Relaxed surfaces of MnZn (Pm-3m)

Miller indices refer to the conventional cell with roughly a = 3.1 Å. A slab's termination, or an adsorbate's site, needn't be the most stable one. Unless it was free, the lattice is the bulk crystal's, which may come from another functional.

A (100) slab (6 Mn and 6 Zn atoms), relaxed in RPBE with the first 6 atoms held:
12
Lattice="4.3446 0 0 0 4.3446 0 0 0 21.9602" pbc="T T F"
Mn 0 0 5.822
Mn 2.172 2.172 5.822
Zn 2.172 0 7.373
Zn 0 2.172 7.373
Mn 0 0 8.962
Mn 2.172 2.172 8.962
Zn 2.172 0 10.492
Zn 0 2.172 10.492
Mn 0 0 12.03
Mn 2.172 2.172 12.03
Zn 2.172 0 13.599
Zn 0 2.172 13.599

A (100) slab with Cl added as an adsorbate (1 Cl, 12 Mn and 12 Zn atoms), relaxed in RPBE with the first 12 atoms held:
25
Lattice="4.3446 4.3446 0 -4.3446 4.3446 0 0 0 21.9602" pbc="T T F"
Zn 0 2.172 5.856
Zn -2.172 4.345 5.856
Zn 2.172 4.345 5.856
Zn 0 6.517 5.856
Mn 0 0 7.425
Mn -2.172 2.172 7.425
Mn 2.172 2.172 7.425
Mn 0 4.345 7.425
Zn 0 2.172 8.962
Zn -2.172 4.345 8.962
Zn 2.172 4.345 8.962
Zn 0 6.517 8.962
Mn -0.02 0.02 10.458
Mn -2.152 2.152 10.458
Mn 2.142 2.203 10.534
Mn 0.031 4.314 10.534
Zn -2.225 4.292 11.999
Zn 0.053 6.57 11.999
Zn -0.076 2.097 12.138
Zn 2.248 4.42 12.138
Mn -0.024 4.369 13.454
Mn -2.148 6.493 13.454
Mn -2.234 2.234 13.726
Mn -4.283 4.283 13.726
Cl -3.258 3.258 15.621

A (100) slab with OH added as an adsorbate (1 H, 12 Mn, 1 O and 12 Zn atoms), relaxed in RPBE with the first 12 atoms held:
26
Lattice="4.3446 4.3446 0 -4.3446 4.3446 0 0 0 21.9602" pbc="T T F"
Zn 0 2.172 5.856
Zn -2.172 4.345 5.856
Zn 2.172 4.345 5.856
Zn 0 6.517 5.856
Mn 0 0 7.425
Mn -2.172 2.172 7.425
Mn 2.172 2.172 7.425
Mn 0 4.345 7.425
Zn 0 2.172 8.962
Zn -2.172 4.345 8.962
Zn 2.172 4.345 8.962
Zn 0 6.517 8.962
Mn -2.197 2.198 10.462
Mn -4.319 4.32 10.462
Mn -0.046 4.387 10.529
Mn -2.13 6.471 10.529
Zn -0.041 2.132 11.984
Zn 2.214 4.386 11.977
Zn -2.254 4.263 12.174
Zn 0.082 6.599 12.167
Mn 2.141 2.208 13.481
Mn 0.036 4.313 13.481
Mn -0.098 0.098 13.756
Mn -2.074 2.075 13.756
O -1.053 1.119 15.223
H 2.726 4.898 15.777
